Relaxed point defects in Sb2Te3 (C2/m)

Each is one defect in a periodic cell, named by the atoms that it adds and removes. Nearby atoms may have rearranged, and its site needn't be the most stable one. Unless it was free, the lattice is the bulk crystal's, which may come from another functional.

One interstitial H atom (HSb20Te30, charge +1), relaxed in r2SCAN+rVV10:
51
Lattice="-0.9694 0 10.1284 7.7286 -10.6181 0.0092 7.7286 10.6181 0.0092" pbc="T T T"
H 7.639 -0.009 0.108
Te 6.409 -8.499 1.369
Te 6.442 -4.235 1.443
Te 6.442 4.232 1.444
Te 6.407 8.5 1.371
Te 10.15 -6.372 1.532
Te 2.402 0 1.526
Te 6.463 -0.004 1.541
Te 10.149 6.366 1.529
Te 10.152 -2.124 1.562
Te 10.151 2.108 1.561
Sb 7.649 -6.396 2.877
Sb -0.08 -0.002 2.859
Sb 7.649 6.389 2.878
Sb 7.743 -2.222 3.038
Sb 7.745 2.214 3.036
Sb 11.492 -4.253 3.209
Sb 3.723 -2.157 3.203
Sb 11.506 -0.011 3.242
Sb 3.726 2.147 3.206
Sb 11.486 4.238 3.205
Te 9.361 -4.268 5.014
Te 1.619 -2.132 5.028
Te 9.357 -0.004 5.025
Te 1.623 2.132 5.032
Te 9.351 4.258 5.007
Te 5.076 -4.25 5.097
Te 12.818 -2.145 5.095
Te 5.096 -0.006 5.091
Te 12.814 2.131 5.092
Te 5.082 4.239 5.103
Sb 2.932 0 6.847
Sb 2.973 -4.219 6.933
Sb 10.703 -2.157 6.911
Sb 10.701 2.153 6.91
Sb 2.979 4.216 6.938
Sb 6.789 -6.383 7.22
Sb 6.734 -2.178 7.175
Sb 14.5 -0.003 7.227
Sb 6.738 2.166 7.178
Sb 6.798 6.374 7.23
Te 4.294 -6.368 8.579
Te 4.279 -2.11 8.578
Te 12.017 -0.002 8.576
Te 4.284 2.094 8.582
Te 4.3 6.361 8.582
Te 8.024 -8.509 8.71
Te 8 -4.251 8.707
Te 7.999 -0.012 8.67
Te 8.004 4.232 8.715
Te 8.023 8.501 8.718

One interstitial H atom (HSb20Te30, charge -1), loosely relaxed in r2SCAN+rVV10:
51
Lattice="-0.9694 0 10.1284 7.7286 -10.6181 0.0092 7.7286 10.6181 0.0092" pbc="T T T"
Te 6.183 8.501 0.912
Te 6.409 -8.418 1.274
Te 6.406 4.174 1.267
Te 6.485 -4.237 1.415
Te 6.478 -0.014 1.416
Te 10.157 -6.438 1.627
Te 10.151 2.19 1.624
Te 10.127 -2.125 1.67
Te 2.303 -0.054 1.67
Te 10.025 6.431 1.68
Sb 7.404 6.663 2.75
Sb 7.407 10.338 2.742
Sb 7.588 -6.436 2.885
Sb 7.577 2.19 2.877
Sb 7.598 -2.125 2.991
Sb 11.489 -4.307 3.232
Sb 11.486 0.052 3.23
Sb 3.722 -2.126 3.302
Sb 3.753 2.062 3.286
Sb 11.477 4.302 3.29
H 7.946 8.496 3.278
Te 9.418 -4.286 5.089
Te 12.867 -2.124 5.132
Te 9.415 0.043 5.086
Te 1.668 2.029 5.123
Te 12.842 2.181 5.129
Te 5.119 4.191 5.124
Te 9.391 4.353 5.124
Te 5.166 -4.238 5.206
Te 5.169 -0.008 5.208
Te 1.776 -2.113 5.323
Sb 10.734 -2.111 6.933
Sb 10.659 2.25 6.886
Sb 2.937 4.144 6.881
Sb 3.055 -4.205 7.052
Sb 3.06 -0.023 7.058
Sb 6.779 -6.369 7.236
Sb 6.838 -2.127 7.247
Sb 14.53 0.001 7.167
Sb 6.786 2.119 7.244
Sb 6.803 6.37 7.163
Te 12.058 0.062 8.545
Te 4.33 6.319 8.54
Te 8.096 -8.525 8.664
Te 4.355 -6.392 8.693
Te 8.13 -4.271 8.691
Te 4.41 -2.124 8.715
Te 8.128 0.007 8.696
Te 4.36 2.151 8.698
Te 8.103 4.272 8.666
Te 8.077 8.494 8.67

One interstitial H atom (HSb20Te30, atomic moments summing to 0.4 μB), relaxed in r2SCAN+rVV10:
51
Lattice="-0.9694 0 10.1284 7.7286 -10.6181 0.0092 7.7286 10.6181 0.0092" pbc="T T T"
H 7.667 -0.009 0.06
Te 6.459 -8.49 1.339
Te 6.456 8.493 1.338
Te 6.48 -4.218 1.444
Te 6.48 4.219 1.445
Te 10.183 -6.367 1.547
Te 6.489 -0.001 1.544
Te 10.183 6.36 1.543
Te 10.182 -2.098 1.577
Te 2.435 -0.001 1.555
Te 10.181 2.085 1.575
Sb 7.665 -6.391 2.884
Sb -0.096 -0.002 2.872
Sb 7.668 6.39 2.882
Sb 7.739 -2.201 3.071
Sb 7.739 2.201 3.072
Sb 11.503 -4.232 3.194
Sb 3.753 -2.136 3.221
Sb 3.753 2.126 3.224
Sb 11.5 4.216 3.189
Sb 11.552 -0.009 3.252
Te 9.361 -4.262 4.991
Te 1.597 -2.125 5.015
Te 9.349 -0.004 5.033
Te 1.598 2.121 5.02
Te 9.357 4.254 4.985
Te 5.079 -4.248 5.127
Te 12.842 -2.135 5.113
Te 5.093 -0.005 5.092
Te 12.838 2.125 5.112
Te 5.082 4.236 5.131
Sb 2.952 -4.201 6.943
Sb 10.681 -2.14 6.901
Sb 2.882 -0.002 6.862
Sb 10.678 2.134 6.902
Sb 2.955 4.199 6.947
Sb 6.727 -2.187 7.099
Sb 6.732 2.169 7.11
Sb 6.763 -6.389 7.227
Sb 14.526 -0.004 7.231
Sb 6.773 6.375 7.232
Te 4.256 -6.363 8.578
Te 4.26 -2.089 8.56
Te 7.953 -0.015 8.64
Te 11.995 -0.005 8.563
Te 4.261 2.075 8.564
Te 4.263 6.353 8.578
Te 7.962 -4.235 8.696
Te 7.967 4.217 8.705
Te 7.977 -8.497 8.761
Te 7.977 8.485 8.762

One interstitial N atom (NSb20Te30, charge -3), relaxed in r2SCAN+rVV10:
51
Lattice="-0.9694 0 10.1284 7.7286 -10.6181 0.0092 7.7286 10.6181 0.0092" pbc="T T T"
Te 10.323 -6.864 1.26
Te 5.934 -4.238 1.251
Te 10.325 -1.629 1.262
Te 6.336 -8.608 1.426
Te 6.328 0.138 1.439
Te 6.542 4.291 1.402
Te 6.532 8.451 1.403
Te 2.508 -0.032 1.68
Te 10.25 2.141 1.694
Te 10.065 6.362 1.75
N 8.882 -4.246 2.121
Sb 7.858 -6 2.56
Sb 7.86 -2.495 2.565
Sb 10.867 -4.249 2.671
Sb -0.126 0.027 2.883
Sb 7.616 2.107 2.904
Sb 7.535 6.373 3.06
Sb 3.829 -2.181 3.3
Sb 11.615 0.061 3.342
Sb 3.874 2.038 3.319
Sb 11.565 4.276 3.306
Te 1.712 -2.127 5.142
Te 9.417 -0.06 5.075
Te 1.68 2.191 5.057
Te 5.192 -4.249 5.224
Te 12.894 -2.194 5.245
Te 5.137 -0.044 5.172
Te 12.882 2.161 5.186
Te 5.163 4.322 5.218
Te 9.454 4.252 5.154
Te 9.518 -4.238 5.256
Sb 2.997 -4.23 6.98
Sb 10.722 -2.108 7.009
Sb 14.45 -0.088 7.043
Sb 2.967 0.084 6.952
Sb 10.706 2.074 6.963
Sb 6.716 2.204 7.004
Sb 3.001 4.253 6.989
Sb 6.868 -6.359 7.32
Sb 6.86 -2.147 7.308
Sb 6.753 6.362 7.287
Te 4.335 -6.434 8.613
Te 4.333 -2.045 8.608
Te 12.131 0.003 8.639
Te 4.408 2.115 8.626
Te 8.08 4.18 8.648
Te 8.021 -8.564 8.703
Te 8.008 0.062 8.684
Te 4.296 6.367 8.714
Te 8.078 8.535 8.662
Te 7.965 -4.248 8.928

One interstitial N atom (NSb20Te30, charge -1), relaxed in r2SCAN+rVV10:
51
Lattice="-0.9694 0 10.1284 7.7286 -10.6181 0.0092 7.7286 10.6181 0.0092" pbc="T T T"
Te 6.38 -8.525 1.183
Te 6.478 -4.276 1.184
Te 6.481 0.03 1.191
Te 6.378 4.277 1.187
Te 6.329 8.496 1.284
Te 10.089 -6.47 1.607
Te 10.044 -2.123 1.638
Te 10.094 2.227 1.612
Te 2.351 -0.101 1.712
Te 10.083 6.478 1.718
Sb 7.454 -6.464 2.747
Sb 7.447 -2.129 2.798
Sb 7.462 2.216 2.753
Sb 7.55 6.675 3.089
Sb 7.549 10.305 3.097
Sb 11.457 -4.297 3.189
Sb 3.905 -2.119 3.177
Sb 11.459 0.054 3.195
Sb 3.755 2.084 3.249
Sb 11.484 4.293 3.255
N 8.089 8.49 4.1
Te 9.344 -4.296 5.036
Te 9.339 0.056 5.036
Te 12.701 -2.123 5.131
Te 1.707 2.074 5.127
Te 12.827 2.118 5.101
Te 5.109 4.256 5.09
Te 9.434 4.305 5.132
Te 5.229 -4.271 5.222
Te 1.969 -2.118 5.245
Te 5.229 0.03 5.219
Sb 10.528 -2.121 6.864
Sb 10.681 2.001 6.915
Sb 2.959 4.372 6.905
Sb 3.107 -4.506 7.08
Sb 14.488 -0.043 7.067
Sb 3.11 0.267 7.079
Sb 6.757 6.421 7.063
Sb 6.75 -2.121 7.237
Sb 6.803 -6.432 7.259
Sb 6.804 2.19 7.266
Te 12.036 -0.073 8.519
Te 4.308 6.451 8.514
Te 8.044 8.496 8.55
Te 8.101 -8.644 8.618
Te 8.149 -4.347 8.643
Te 8.144 0.094 8.645
Te 8.098 4.398 8.623
Te 4.4 -2.124 8.698
Te 4.377 -6.539 8.777
Te 4.377 2.297 8.785

One interstitial N atom (NSb20Te30, charge -2, atomic moments summing to 0.5 μB), loosely relaxed in r2SCAN+rVV10:
51
Lattice="-0.9694 0 10.1284 7.7286 -10.6181 0.0092 7.7286 10.6181 0.0092" pbc="T T T"
Te 6.227 4.219 0.825
Te 6.498 8.992 1.183
Te 6.497 -8.154 1.495
Te 10.436 -6.416 1.518
Te 10.494 -2.203 1.522
Te 6.484 -0.215 1.474
Te 2.576 0.098 1.53
Te 10.001 1.995 1.613
Te 9.803 6.346 1.584
Te 6.525 -4.143 1.717
N 5.936 5.656 2.314
Sb 7.146 2.208 2.678
Sb 0.055 0.344 2.84
Sb 8.073 -2.134 3.044
Sb 7.37 6.977 3.001
Sb 7.99 -6.263 3.063
Sb 11.698 -0.057 3.145
Sb 11.255 4.137 3.086
Sb 11.784 -4.512 3.225
Sb 3.744 -2.279 3.198
Sb 3.916 2.001 3.344
Te 9.504 0.081 4.935
Te 4.987 -4.286 5.021
Te 9.253 4.221 5.047
Te 1.619 -2.024 5.085
Te 5.131 -0.125 5.069
Te 1.581 2.173 5.05
Te 12.83 2.268 5.074
Te 9.222 -4.198 5.217
Te 12.906 -2.104 5.156
Te 5.088 4.172 5.311
Sb 10.568 -1.978 6.746
Sb 2.862 -4.301 6.838
Sb 3.003 -0.093 6.914
Sb 10.743 2.256 6.943
Sb 14.488 0.011 7.129
Sb 2.923 4.358 7.064
Sb 6.901 -6.433 7.236
Sb 6.778 -2.336 7.222
Sb 6.825 2.039 7.169
Sb 6.774 6.332 7.219
Te 4.334 -6.292 8.551
Te 4.267 -2.205 8.569
Te 8.052 -0.156 8.598
Te 12.047 0.109 8.555
Te 8.11 4.146 8.641
Te 4.289 6.46 8.594
Te 4.408 2.077 8.665
Te 7.994 8.533 8.67
Te 7.972 -8.541 8.779
Te 7.871 -4.317 8.947

One interstitial S atom (SSb20Te30, charge -2), loosely relaxed in r2SCAN+rVV10:
51
Lattice="-0.9694 0 10.1284 7.7286 -10.6181 0.0092 7.7286 10.6181 0.0092" pbc="T T T"
Te 6.139 -3.915 0.898
Sb 7.825 -6.362 1.26
Te 13.682 1.828 1.385
Te 6.397 8.467 1.511
Te 10.65 -6.146 1.593
Te 10.101 -2.313 1.632
Te 6.368 0.02 1.615
Te 2.296 0.21 1.595
Te 10.083 2.094 1.618
Te 6.566 4.173 1.632
Te 10.201 6.354 1.636
Sb 7.471 -2.316 2.792
Sb -0.216 0.016 2.963
Sb 11.266 -0.044 3.046
Sb 7.751 6.394 3.006
Sb 3.596 -2.019 3.087
Sb 7.746 2.065 3.176
Sb 4.927 -6.517 3.336
Sb 3.78 2.214 3.368
Sb 11.793 -4.198 3.554
S 7.401 -6.194 3.653
Te 9.598 4.234 4.865
Te 1.554 -2.012 4.992
Te 9.321 -0.135 5.087
Te 9.556 -4.165 5.21
Te 5.111 -4.12 5.194
Te 5.083 0.017 5.175
Te 1.634 2.236 5.153
Te 12.87 1.948 5.254
Te 5.147 4.24 5.267
Te 13.048 -2.054 5.375
Sb 10.469 2.197 6.73
Sb 2.814 -4.318 6.798
Sb 2.919 0.15 6.922
Sb 2.936 4.334 7.025
Sb 6.652 -6.359 7.07
Sb 10.823 -2.124 7.069
Sb 6.68 -2.045 7.302
Sb 6.854 6.408 7.418
Sb 14.55 -0.055 7.473
Sb 6.832 2.086 7.497
Te 4.191 -6.351 8.487
Te 8.008 -4.29 8.597
Te 4.141 -2.032 8.569
Te 12 0.061 8.681
Te 4.282 2.119 8.73
Te 7.951 -8.337 8.77
Te 4.366 6.364 8.767
Te 8.013 -0.068 8.962
Te 8.061 4.229 8.95
Te 8.075 8.477 8.999

One interstitial S atom (SSb20Te30), relaxed in r2SCAN+rVV10:
51
Lattice="-0.9694 0 10.1284 7.7286 -10.6181 0.0092 7.7286 10.6181 0.0092" pbc="T T T"
Te 7.337 4.14 0.326
Te 6.456 -8.305 1.336
Te 6.468 -0.073 1.433
Te 6.422 8.648 1.365
Te 2.441 0.102 1.481
Te 10.429 1.936 1.483
Te 10.125 -6.293 1.642
Te 6.442 -4.103 1.582
Te 9.735 6.229 1.617
Te 10.175 -2.058 1.697
S 5.934 4.998 2.324
Sb 7.805 2.2 2.418
Sb -0.079 0.173 2.781
Sb 7.65 -6.294 2.997
Sb 3.595 -2.24 3.064
Sb 7.745 -2.037 3.138
Sb 11.442 4.288 3.138
Sb 11.683 0.002 3.328
Sb 3.775 2.11 3.314
Sb 7.409 6.742 3.255
Sb 11.273 -4.275 3.403
Te 5.003 -4.219 4.949
Te 1.621 -2.009 5.048
Te 5.024 -0.114 4.99
Te 9.357 4.174 5.006
Te 9.509 0.088 5.09
Te 1.62 2.174 5.068
Te 12.942 2.247 5.103
Te 9.187 -4.176 5.295
Te 12.893 -2.1 5.31
Te 4.944 4.27 5.261
Sb 2.91 -4.213 6.794
Sb 6.652 1.928 6.765
Sb 2.945 0.01 6.896
Sb 10.837 2.281 6.941
Sb 10.638 -1.972 6.988
Sb 6.739 6.501 7.092
Sb 2.967 4.229 7.211
Sb 6.758 -2.267 7.315
Sb 14.498 0.051 7.285
Sb 6.906 -6.31 7.44
Te 8.182 4.015 8.234
Te 7.951 -0.021 8.522
Te 4.336 -6.207 8.609
Te 4.205 -2.155 8.554
Te 4.45 2.038 8.573
Te 12.046 0.099 8.688
Te 4.388 6.376 8.661
Te 8.03 8.514 8.697
Te 8.051 -8.491 8.865
Te 7.99 -4.187 9.041

One interstitial F atom (FSb20Te30, charge -1), loosely relaxed in r2SCAN+rVV10:
51
Lattice="-0.9694 0 10.1284 7.7286 -10.6181 0.0092 7.7286 10.6181 0.0092" pbc="T T T"
F 11.903 -4.25 0.635
Te 6.424 -8.504 1.534
Te 2.465 -0.027 1.542
Te 6.425 0.024 1.54
Te 6.439 4.23 1.481
Te 10.143 6.371 1.535
Te 6.439 8.518 1.464
Te 10.005 -6.509 1.571
Te 6.408 -4.242 1.596
Te 10.006 -1.974 1.566
Te 10.189 2.152 1.553
Sb 11.403 -4.244 2.672
Sb 0 -0.002 2.946
Sb 7.673 6.377 2.945
Sb 7.731 2.129 2.971
Sb 7.656 -6.361 3.119
Sb 7.657 -2.128 3.117
Sb 3.756 -2.158 3.215
Sb 11.485 4.279 3.221
Sb 11.555 0.067 3.289
Sb 3.823 2.06 3.286
Te 9.388 -4.245 4.915
Te 5.096 -4.25 5.089
Te 1.657 -2.138 5.053
Te 12.836 -2.103 5.077
Te 5.053 -0.032 5.103
Te 9.384 0.02 5.062
Te 1.65 2.106 5.055
Te 12.787 2.151 5.111
Te 5.097 4.232 5.067
Te 9.387 4.268 5.06
Sb 3.023 -4.245 6.945
Sb 10.727 -2.185 6.876
Sb 2.99 4.308 6.868
Sb 6.918 6.371 6.939
Sb 2.95 -0.001 6.956
Sb 10.68 2.129 6.958
Sb 14.443 -0.047 7.117
Sb 6.711 2.171 7.098
Sb 6.914 -6.332 7.344
Sb 6.917 -2.168 7.331
Te 4.523 6.368 8.405
Te 4.356 -6.373 8.594
Te 4.36 -2.121 8.587
Te 12.002 -0.028 8.56
Te 4.277 2.153 8.554
Te 7.952 4.254 8.626
Te 7.956 8.48 8.629
Te 7.993 -8.563 8.742
Te 7.99 0.065 8.729
Te 8.071 -4.249 8.933

One interstitial F atom (FSb20Te30, charge +1), loosely relaxed in r2SCAN+rVV10:
51
Lattice="-0.9694 0 10.1284 7.7286 -10.6181 0.0092 7.7286 10.6181 0.0092" pbc="T T T"
Te 7.157 8.464 0.855
Te 6.504 -8.534 1.422
Te 6.422 -4.308 1.442
Te 6.455 -0.062 1.355
Te 6.572 4.127 1.38
Te 10.287 -6.372 1.457
Te 10.126 -2.082 1.537
Te 2.695 -0.006 1.513
Te 10.304 2.093 1.474
Te 10.333 6.356 1.532
F 5.19 6.846 2.027
Sb 0.187 0.027 2.753
Sb 7.777 2.017 2.804
Sb 7.822 -6.396 2.869
Sb 7.667 -2.182 2.902
Sb 7.875 6.172 2.858
Sb 3.854 2.132 3.15
Sb 11.308 -4.151 3.248
Sb 11.566 0.063 3.227
Sb 11.547 4.284 3.157
Sb 3.852 -2.159 3.386
Te 1.658 2.061 4.891
Te 9.324 4.277 4.878
Te 9.38 -0.009 4.991
Te 1.609 -2.157 5.07
Te 12.768 -2.181 5.087
Te 5.11 4.288 5.13
Te 5.07 -4.31 5.183
Te 8.977 -4.296 5.174
Te 5.124 -0.012 5.15
Te 12.789 2.139 5.179
Sb 10.55 -2.258 6.799
Sb 2.873 4.253 6.822
Sb 2.916 -4.309 6.972
Sb 2.989 -0.012 6.954
Sb 10.612 1.99 6.966
Sb 14.269 0.138 7.058
Sb 6.555 6.248 7.099
Sb 6.701 2.132 7.203
Sb 6.778 -2.178 7.316
Sb 6.777 -6.301 7.372
Te 4.224 -6.416 8.631
Te 4.262 -2.168 8.629
Te 11.9 -0.062 8.57
Te 4.23 2.134 8.583
Te 7.937 4.271 8.641
Te 4.155 6.335 8.562
Te 7.95 -8.574 8.653
Te 7.984 0.029 8.715
Te 7.73 8.547 8.757
Te 7.944 -4.234 8.986

One interstitial F atom (FSb20Te30, atomic moments summing to 0.6 μB), loosely relaxed in r2SCAN+rVV10:
51
Lattice="-0.9694 0 10.1284 7.7286 -10.6181 0.0092 7.7286 10.6181 0.0092" pbc="T T T"
Te 7.071 8.558 0.982
Te 6.458 -0.037 1.364
Te 6.561 4.138 1.351
Te 6.498 -8.524 1.452
Te 10.244 -6.403 1.472
Te 6.422 -4.304 1.485
Te 10.107 -2.097 1.547
Te 10.277 2.118 1.494
Te 2.637 -0.018 1.559
Te 10.264 6.373 1.567
F 5.087 6.707 1.96
Sb 0.114 0.018 2.824
Sb 7.756 2.047 2.817
Sb 7.729 6.313 2.779
Sb 7.81 -6.392 2.924
Sb 7.654 -2.165 2.933
Sb 11.258 -4.2 3.25
Sb 11.564 0.056 3.195
Sb 3.852 2.106 3.174
Sb 11.512 4.299 3.202
Sb 3.854 -2.156 3.362
Te 1.674 2.072 4.942
Te 12.799 -2.196 5.038
Te 9.397 -0.005 4.979
Te 9.341 4.267 4.966
Te 1.644 -2.164 5.097
Te 12.829 2.122 5.143
Te 5.097 4.287 5.111
Te 5.074 -4.3 5.186
Te 8.96 -4.285 5.188
Te 5.122 -0.022 5.153
Sb 10.602 -2.23 6.786
Sb 2.893 4.267 6.835
Sb 10.653 2.042 6.918
Sb 2.897 -4.315 6.956
Sb 2.977 -0.047 6.969
Sb 14.339 0.069 7.062
Sb 6.618 6.286 7.078
Sb 6.716 2.131 7.178
Sb 6.785 -6.325 7.339
Sb 6.789 -2.182 7.312
Te 11.941 -0.068 8.544
Te 4.208 6.364 8.54
Te 7.964 -8.584 8.65
Te 4.251 -6.425 8.624
Te 4.274 -2.173 8.634
Te 4.259 2.134 8.576
Te 7.951 4.26 8.629
Te 7.871 8.505 8.607
Te 8.022 0.027 8.68
Te 7.965 -4.256 8.949

One interstitial Cl atom (ClSb20Te30, charge -1), loosely relaxed in r2SCAN+rVV10:
51
Lattice="-0.9694 0 10.1284 7.7286 -10.6181 0.0092 7.7286 10.6181 0.0092" pbc="T T T"
Cl 12.044 -4.169 0.43
Te 6.446 -8.641 1.536
Te 6.462 -4.233 1.454
Te 9.965 -6.474 1.646
Te 2.497 -0.085 1.569
Te 6.446 0.149 1.554
Te 10.223 2.221 1.592
Te 6.541 4.233 1.575
Te 10.318 6.363 1.579
Te 6.549 8.527 1.583
Te 9.924 -2 1.683
Sb 7.533 -6.409 3.024
Sb 7.816 6.372 2.977
Sb 11.217 -4.235 3.138
Sb 7.505 -2.089 3.079
Sb 0.091 -0.023 3.077
Sb 7.807 2.157 3.091
Sb 3.779 2.08 3.244
Sb 3.871 -2.121 3.252
Sb 11.498 0.059 3.251
Sb 11.625 4.26 3.284
Te 12.805 -2.135 5.022
Te 5.065 4.255 5.006
Te 9.195 -4.249 5.094
Te 1.784 -2.141 5.092
Te 5.1 0.039 5.144
Te 9.401 -0.004 5.128
Te 1.663 2.137 5.105
Te 9.524 4.264 5.111
Te 5.195 -4.25 5.224
Te 12.85 2.082 5.168
Sb 7.061 6.372 6.512
Sb 3.061 4.302 6.947
Sb 10.811 -2.209 6.97
Sb 2.959 0.032 6.953
Sb 10.696 2.077 6.968
Sb 3.105 -4.254 7.064
Sb 14.547 -0.008 7.233
Sb 6.814 2.129 7.199
Sb 6.849 -6.377 7.325
Sb 6.859 -2.117 7.327
Te 4.836 6.348 8.204
Te 7.978 4.369 8.514
Te 7.978 8.349 8.52
Te 12.066 -0.072 8.618
Te 4.335 2.177 8.595
Te 4.36 -6.425 8.683
Te 4.36 -2.066 8.674
Te 8.045 -8.56 8.81
Te 8.076 -4.249 8.79
Te 8.039 0.068 8.807

One interstitial Cl atom (ClSb20Te30, charge +1), loosely relaxed in r2SCAN+rVV10:
51
Lattice="-0.9694 0 10.1284 7.7286 -10.6181 0.0092 7.7286 10.6181 0.0092" pbc="T T T"
Te 7.484 8.611 0.324
Te 6.419 -0.119 1.174
Te 6.496 -8.426 1.374
Te 6.402 -4.409 1.456
Te 2.735 0.164 1.47
Te 10.225 2.019 1.483
Te 6.524 4.141 1.5
Te 10.238 -6.358 1.656
Te 10.026 -2.184 1.697
Te 9.905 6.467 1.656
Cl 5.676 7.632 2.123
Sb 0.12 -0.048 2.421
Sb 7.678 1.893 2.757
Sb 7.475 -2.176 2.871
Sb 7.772 -6.464 3.028
Sb 11.503 4.332 3.062
Sb 3.756 -2.158 3.221
Sb 11.474 -0.005 3.283
Sb 3.919 2.173 3.262
Sb 7.695 5.927 3.403
Sb 11.217 -4.167 3.518
Te 9.375 4.123 4.934
Te 5.022 -4.278 5.011
Te 1.617 -2.033 5.011
Te 1.749 2.079 5.025
Te 5.227 -0.062 5.143
Te 9.372 -0.056 5.11
Te 12.743 2.211 5.053
Te 12.693 -2.138 5.29
Te 5.131 4.257 5.294
Te 9.127 -4.295 5.38
Sb 2.894 -4.31 6.82
Sb 14.398 0.229 6.849
Sb 3.129 -0.079 6.969
Sb 10.687 1.932 6.985
Sb 2.86 4.107 6.983
Sb 6.633 6.224 7.097
Sb 10.662 -2.216 7.179
Sb 6.778 2.124 7.272
Sb 6.685 -6.22 7.355
Sb 6.848 -2.13 7.361
Te 8.206 8.731 8.272
Te 7.963 -8.438 8.554
Te 4.139 -6.356 8.599
Te 4.307 -2.258 8.601
Te 12.17 0.018 8.632
Te 4.327 2.068 8.701
Te 8.003 4.28 8.699
Te 4.314 6.318 8.707
Te 8.087 0.017 8.785
Te 7.952 -4.249 9.005

One interstitial Cl atom (ClSb20Te30, atomic moments summing to 0.6 μB), relaxed in r2SCAN+rVV10:
51
Lattice="-0.9694 0 10.1284 7.7286 -10.6181 0.0092 7.7286 10.6181 0.0092" pbc="T T T"
Cl 12.006 -4.206 0.435
Te 6.576 -4.243 1.4
Te 6.465 -8.617 1.537
Te 6.465 0.129 1.542
Te 2.506 -0.063 1.574
Te 10.231 2.197 1.596
Te 6.549 4.245 1.595
Te 10.307 6.371 1.574
Te 6.557 8.515 1.595
Te 9.959 -6.472 1.668
Te 9.935 -2.011 1.686
Sb 7.834 6.376 2.993
Sb 7.55 -6.427 3.068
Sb 7.526 -2.069 3.084
Sb 0.094 -0.021 3.067
Sb 7.812 2.155 3.078
Sb 11.232 -4.24 3.151
Sb 3.867 -2.118 3.233
Sb 11.509 0.043 3.242
Sb 3.788 2.089 3.239
Sb 11.607 4.255 3.255
Te 12.818 -2.122 5.036
Te 5.085 4.244 5.026
Te 9.207 -4.247 5.126
Te 1.78 -2.137 5.083
Te 9.41 -0.014 5.116
Te 1.678 2.142 5.102
Te 9.512 4.264 5.097
Te 5.182 -4.247 5.211
Te 5.111 0.026 5.158
Te 12.842 2.095 5.173
Sb 7.029 6.374 6.516
Sb 3.085 -4.253 7.047
Sb 10.82 -2.206 6.99
Sb 2.973 0.055 6.978
Sb 10.698 2.06 6.986
Sb 3.078 4.317 6.972
Sb 14.546 -0.02 7.188
Sb 6.82 2.14 7.171
Sb 6.804 -6.389 7.3
Sb 6.811 -2.108 7.305
Te 4.835 6.358 8.234
Te 7.958 4.366 8.517
Te 7.961 8.367 8.52
Te 12.091 -0.06 8.615
Te 4.365 2.177 8.599
Te 4.344 -6.434 8.676
Te 4.344 -2.063 8.673
Te 8.038 -8.553 8.76
Te 8.033 0.054 8.765
Te 7.941 -4.251 8.87

One interstitial B atom (BSb20Te30, charge +3), loosely relaxed in r2SCAN+rVV10:
51
Lattice="-0.9694 0 10.1284 7.7286 -10.6181 0.0092 7.7286 10.6181 0.0092" pbc="T T T"
B 8.868 -4.246 0.799
Te 6.73 -4.249 1.428
Te 6.44 4.277 1.362
Te 10.248 6.375 1.442
Te 6.445 8.476 1.355
Te 6.427 -8.566 1.521
Te 2.523 -0.042 1.507
Te 6.425 0.079 1.517
Te 10.247 2.167 1.507
Te 9.897 -6.17 1.567
Te 9.89 -2.332 1.566
Sb 7.731 6.376 2.781
Sb 0.035 -0.087 2.874
Sb 7.762 2.213 2.882
Sb 7.606 -6.559 3.205
Sb 3.737 -2.197 3.201
Sb 7.597 -1.934 3.198
Sb 11.46 4.316 3.197
Sb 11.654 0.259 3.3
Sb 3.919 1.865 3.296
Sb 11.575 -4.252 3.353
Te 9.377 0.009 4.912
Te 1.646 2.114 4.913
Te 9.352 -4.248 5.043
Te 1.637 -2.12 5.033
Te 9.362 4.248 5.035
Te 5.122 -4.251 5.067
Te 12.852 -2.109 5.061
Te 5.082 -0.064 5.137
Te 12.811 2.185 5.14
Te 5.123 4.233 5.056
Sb 2.959 -4.245 6.823
Sb 10.731 -2.121 6.877
Sb 3.003 4.253 6.87
Sb 2.954 -0.033 6.993
Sb 10.676 2.164 6.989
Sb 6.796 6.368 7.15
Sb 6.813 2.128 7.244
Sb 6.802 -6.502 7.333
Sb 6.808 -1.999 7.322
Sb 14.538 -0.004 7.251
Te 4.326 6.375 8.53
Te 4.268 -6.37 8.591
Te 4.276 -2.132 8.589
Te 12.013 -0.008 8.56
Te 4.291 2.134 8.558
Te 8.199 -4.253 8.709
Te 8.026 4.262 8.701
Te 8.026 8.476 8.695
Te 8.014 -8.562 8.846
Te 8.02 0.057 8.839

One interstitial B atom (BSb20Te30, charge +1), loosely relaxed in r2SCAN+rVV10:
51
Lattice="-0.9694 0 10.1284 7.7286 -10.6181 0.0092 7.7286 10.6181 0.0092" pbc="T T T"
B 8.827 -4.248 0.731
Te 6.459 4.29 1.307
Te 6.462 8.469 1.303
Te 6.407 -8.491 1.408
Te 6.403 0.019 1.396
Te 6.715 -4.244 1.507
Te 2.426 0.004 1.532
Te 10.147 2.125 1.531
Te 9.986 -6.135 1.593
Te 9.983 -2.366 1.58
Te 10.223 6.372 1.551
Sb -0.099 -0.034 2.834
Sb 7.628 2.172 2.846
Sb 7.676 6.379 2.824
Sb 7.598 -1.912 3.139
Sb 7.613 -6.575 3.163
Sb 11.469 0.084 3.172
Sb 3.756 2.016 3.19
Sb 11.604 -4.248 3.309
Sb 3.747 -2.146 3.25
Sb 11.477 4.253 3.252
Te 5.073 -4.248 5.026
Te 9.408 0.004 5.027
Te 1.675 2.123 5.021
Te 9.454 -4.242 5.089
Te 1.631 -2.063 5.051
Te 9.362 4.192 5.056
Te 12.91 -2.057 5.177
Te 5.132 -0.002 5.157
Te 12.866 2.113 5.155
Te 5.175 4.187 5.176
Sb 2.908 -4.245 6.809
Sb 10.757 -2.105 6.925
Sb 3.019 4.26 6.92
Sb 3.033 0.012 7.036
Sb 10.759 2.117 7.023
Sb 6.783 -6.583 7.123
Sb 6.8 -1.954 7.145
Sb 6.731 6.369 7.185
Sb 14.553 -0.004 7.303
Sb 6.819 2.124 7.279
Te 4.341 -6.295 8.52
Te 4.343 -2.2 8.527
Te 8.074 -4.269 8.636
Te 4.302 6.378 8.634
Te 12.066 0.011 8.674
Te 4.336 2.122 8.66
Te 8.087 4.262 8.682
Te 8.088 8.467 8.692
Te 8.07 -8.484 8.801
Te 8.06 -0.022 8.798
